Relaxed surfaces of Y2FeGaO6 (P21/c)

Miller indices refer to the conventional cell with roughly a = 5.3 Å, b = 5.6 Å, c = 9.2 Å, beta = 124.7°. A slab's termination, or an adsorbate's site, needn't be the most stable one. Unless it was free, the lattice is the bulk crystal's, which may come from another functional.

A (111) slab (8 Fe, 8 Ga, 48 O and 16 Y atoms), relaxed in r2SCAN+U:
80
Lattice="7.6735 0 0 0.426 10.7848 0 0 0 25.7316" pbc="T T F"
O 0.575 9.05 7.757
O 3.915 1.739 7.886
O 7.808 3.452 7.931
O 3.733 7.086 7.988
O 5.647 5.075 8.238
Y 5.71 2.812 8.604
Y 2.04 2.762 8.728
Fe 7.489 5.122 8.823
Fe 7.929 10.498 8.78
Ga 3.663 0.165 8.89
O 1.695 0.525 8.936
Y 1.866 7.81 8.931
O 5.841 10.184 8.85
Ga 3.909 5.481 8.957
Y 5.529 7.985 8.972
O 1.929 5.256 9.175
O 7.45 6.962 9.62
O 3.514 9.154 9.829
O 6.877 1.457 9.932
O 4.043 3.718 9.859
O 7.132 4.257 10.535
O 4.493 6.488 10.469
O 0.499 9.604 10.512
O 3.863 0.909 10.655
O 1.675 2.639 10.932
Y 5.794 0.035 11.346
Y 1.795 0.126 11.271
O 1.902 7.349 11.375
Ga 7.433 2.583 11.503
Y 1.458 5.138 11.536
Fe 3.79 8.024 11.503
Ga 7.709 7.95 11.46
O 5.814 8.58 11.472
Fe 3.604 2.652 11.557
Y 5.455 5.07 11.851
O 5.54 2.666 12.136
O 0.091 0.942 12.513
O 3.343 4.41 12.509
O 7.197 6.35 12.495
O 3.287 9.538 12.689
O 0.349 3.773 13.042
O 3.119 1.585 13.219
O 4.112 6.961 13.237
O 7.967 8.901 13.223
O 5.769 10.645 13.595
Y 5.854 8.241 13.88
Fe 7.519 5.288 14.228
Y 2.178 8.173 14.194
Ga 3.876 10.728 14.228
Fe 7.705 10.659 14.174
O 5.495 4.731 14.26
Ga 3.6 5.361 14.27
Y 5.089 2.492 14.385
O 1.734 5.962 14.357
Y 1.414 2.401 14.459
O 1.961 10.672 14.799
O 7.02 1.618 15.076
O 3.137 3.707 15.219
O 4.177 9.054 15.197
O 6.816 6.823 15.263
O 4.006 1.07 15.799
O 7.795 4.157 15.902
O 7.266 9.593 15.872
O 3.859 6.349 16.112
O 1.706 8.055 16.557
O 1.514 2.001 16.795
Ga 7.22 2.362 16.841
Y 5.781 5.326 16.758
Y 1.769 5.501 16.799
Ga 7.401 7.83 16.775
O 5.468 3.127 16.882
Fe 3.82 8.189 16.909
Fe 3.38 2.814 16.951
Y 1.596 10.549 17.003
Y 5.599 10.5 17.127
O 5.663 8.236 17.493
O 7.576 6.225 17.743
O 6.968 0.787 17.845
O 3.501 9.859 17.801
O 3.058 4.26 17.975

A (010) slab (8 Fe, 8 Ga, 48 O and 16 Y atoms), relaxed in r2SCAN+U:
80
Lattice="7.5937 0 0 -0.007 10.5489 0 0 0 25.8686" pbc="T T F"
O 0.154 4.371 7.904
O 3.655 4.406 7.891
O 0.15 9.646 7.904
O 3.651 9.681 7.891
O 1.869 2.082 8.45
O 1.866 7.357 8.45
Y 5.701 5.127 8.516
Y 5.698 10.401 8.516
Fe 3.658 2.756 8.826
O 5.707 2.963 8.85
Fe 3.655 8.03 8.826
O 5.704 8.237 8.85
Ga 0.131 2.751 8.859
Ga 0.127 8.026 8.859
Y 1.888 5.241 8.979
Y 1.884 10.516 8.979
O 4.222 1.038 9.842
O 7.198 1.066 9.803
O 4.219 6.312 9.842
O 7.195 6.34 9.803
O 0.418 3.606 10.543
O 3.36 3.631 10.526
O 0.414 8.881 10.543
O 3.357 8.906 10.526
Y 5.69 2.477 11.122
Y 5.687 7.752 11.122
O 1.916 0.594 11.278
O 1.912 5.868 11.278
Fe 0.041 0.008 11.52
Ga 3.763 0.011 11.5
Fe 0.038 5.283 11.52
Ga 3.759 5.286 11.5
O 5.668 4.698 11.634
O 5.664 9.973 11.634
Y 1.893 2.714 12.006
Y 1.889 7.988 12.006
O 4.212 1.592 12.614
O 7.163 1.612 12.65
O 4.209 6.867 12.614
O 7.159 6.886 12.65
O 3.362 4.249 13.219
O 3.359 9.523 13.219
O 0.415 4.23 13.255
O 0.412 9.505 13.255
Y 5.691 0.077 13.864
Y 5.688 5.351 13.864
O 1.873 2.061 14.238
O 1.869 7.336 14.238
Fe 3.836 2.646 14.349
Fe 3.833 7.921 14.349
Ga 7.557 2.648 14.368
Ga 7.554 7.923 14.368
O 5.711 3.23 14.59
O 5.707 8.505 14.59
Y 1.892 5.115 14.746
Y 1.888 10.389 14.746
O 4.216 0.969 15.327
O 7.158 0.994 15.343
O 4.213 6.243 15.327
O 7.154 6.268 15.343
O 0.421 3.676 16.026
O 0.418 8.951 16.026
O 3.401 3.704 16.063
O 3.398 8.978 16.063
Y 5.686 2.604 16.888
Y 5.683 7.879 16.888
Ga 3.93 0.114 17.011
Fe 7.458 0.119 17.043
O 1.911 0.322 17.022
Ga 3.927 5.388 17.011
Fe 7.454 5.393 17.043
O 1.907 5.596 17.022
Y 1.906 2.489 17.349
Y 1.902 7.764 17.349
O 5.665 4.719 17.421
O 5.661 9.994 17.421
O 3.951 1.735 17.964
O 7.454 1.77 17.977
O 3.948 7.01 17.964
O 7.45 7.045 17.977

A (11-3) slab (8 Fe, 8 Ga, 48 O and 16 Y atoms), relaxed in r2SCAN+U:
80
Lattice="7.6735 0 0 -0.419 10.79 0 0 0 25.6698" pbc="T T F"
O 7.319 1.098 7.744
O 3.545 4.556 7.861
O 7.329 6.266 7.902
O 3.749 9.896 7.95
O 1.784 7.888 8.228
Y 1.738 5.626 8.59
Y 5.441 5.532 8.706
Ga -0.033 2.513 8.815
Fe 3.796 2.936 8.821
Ga -0.056 7.896 8.83
O 2.024 2.146 8.857
O 5.799 3.306 8.909
Fe 3.568 8.264 8.897
Y 5.631 10.631 8.888
Y 1.932 10.747 8.939
O 5.59 8.004 9.166
O 0.015 9.692 9.548
O 0.569 4.15 9.832
O 4.399 1.105 9.854
O 3.397 6.464 9.882
O 2.976 9.271 10.436
O 7.395 1.585 10.507
O 0.336 7.006 10.501
O 3.596 3.682 10.616
O 5.755 5.382 10.916
Y 5.652 2.863 11.239
Y 1.684 2.764 11.323
O 5.538 10.085 11.379
O 2.114 0.542 11.461
Fe 0.025 5.317 11.499
Ga 3.861 5.391 11.512
Y 6.008 7.883 11.529
Fe -0.245 10.695 11.457
Ga 3.672 10.766 11.467
Y 2.024 7.802 11.792
O 1.958 5.37 12.092
O 4.117 7.114 12.44
O 7.377 3.643 12.517
O 0.285 9.059 12.507
O 4.614 1.455 12.632
O 7.115 6.516 13.037
O 7.612 0.856 13.23
O 4.352 4.328 13.153
O 3.352 9.702 13.163
O 2.098 2.601 13.578
Y 2.032 0.169 13.877
Y 5.72 0.088 14.139
Ga 0.194 2.58 14.157
Fe 4.03 2.654 14.17
O 1.941 7.429 14.209
Ga -0.036 7.995 14.202
Fe 3.882 8.066 14.212
Y 2.371 5.207 14.346
O 5.772 8.676 14.291
Y 6.077 5.108 14.43
O 5.973 2.588 14.753
O 0.459 4.289 15.054
O 3.719 0.965 15.169
O 4.334 6.386 15.163
O 0.66 9.49 15.234
O 0.658 1.507 15.789
O 3.487 3.821 15.838
O 7.329 6.866 15.815
O 3.621 9.068 16.122
O 5.72 10.757 16.504
Y 1.703 8.014 16.73
Ga 4.111 0.075 16.84
O 5.93 4.665 16.761
Fe 0.26 5.035 16.849
O 2.031 5.825 16.814
Y 5.679 8.131 16.781
Fe 0.068 10.497 16.773
Ga 4.088 5.458 16.854
Y 6.288 2.439 16.963
Y 2.318 2.346 17.079
O 2.271 0.083 17.441
O -0.113 8.866 17.72
O 4.4 1.704 17.768
O 0.511 3.415 17.809
O 4.412 6.872 17.927

A (10-1) slab (8 Fe, 8 Ga, 48 O and 16 Y atoms), relaxed in r2SCAN+U:
80
Lattice="7.5937 0 0 0 11.1466 0 0 0 25.2796" pbc="T T F"
O 7.427 3.71 7.843
O 7.427 9.283 7.843
O 3.983 3.734 7.869
O 3.983 9.308 7.869
O 1.922 5.436 8.258
O 1.922 11.009 8.258
Y 5.69 2.613 8.609
Y 5.69 8.186 8.609
Y 1.908 3.134 8.67
Fe 0.039 5.405 8.706
Y 1.908 8.708 8.67
Fe 0.039 10.978 8.706
Ga 3.779 5.409 8.754
Ga 3.779 10.982 8.754
O 5.663 0.327 8.926
O 5.663 5.9 8.926
O 0.41 1.678 9.706
O 3.393 1.653 9.684
O 3.393 7.226 9.684
O 0.41 7.251 9.706
O 0.379 4.504 10.397
O 3.438 4.539 10.431
O 0.379 10.077 10.397
O 3.438 10.112 10.431
O 5.712 3.057 10.725
O 5.712 8.63 10.725
Y 1.886 0.421 11.182
Y 1.886 5.995 11.182
Ga 0.001 2.789 11.316
Fe 3.789 2.79 11.34
Ga 0.001 8.363 11.316
Fe 3.789 8.364 11.34
Y 5.687 5.238 11.397
Y 5.687 10.811 11.397
O 1.878 2.589 11.909
O 1.878 8.163 11.909
O 7.124 1.14 12.314
O 7.124 6.713 12.314
O 4.266 1.128 12.371
O 4.266 6.701 12.371
O 7.129 3.914 12.909
O 7.129 9.487 12.909
O 4.273 3.927 12.965
O 4.273 9.5 12.965
O 1.924 5.376 13.37
O 1.924 10.949 13.37
Fe 0.013 0.004 13.94
Y 5.71 2.452 13.885
Fe 0.013 5.577 13.94
Y 5.71 8.026 13.885
Ga 3.801 0.003 13.963
Ga 3.801 5.577 13.963
Y 1.915 3.208 14.097
Y 1.915 8.781 14.097
O 5.683 0.271 14.555
O 5.683 5.844 14.555
O 0.363 1.754 14.849
O 0.363 7.328 14.849
O 3.422 1.718 14.882
O 3.422 7.291 14.882
O 0.408 4.441 15.593
O 3.392 4.464 15.573
O 0.408 10.015 15.593
O 3.392 10.038 15.573
O 5.733 3.115 16.355
O 5.733 8.688 16.355
Ga 0.023 2.624 16.527
Ga 0.023 8.197 16.527
Y 1.895 0.35 16.61
Fe 3.762 2.621 16.573
Y 1.895 5.923 16.61
Fe 3.762 8.194 16.573
Y 5.706 5.401 16.672
Y 5.706 10.974 16.672
O 1.881 2.654 17.021
O 1.881 8.227 17.021
O 3.969 0.925 17.436
O 7.414 0.949 17.411
O 3.969 6.498 17.436
O 7.414 6.522 17.411
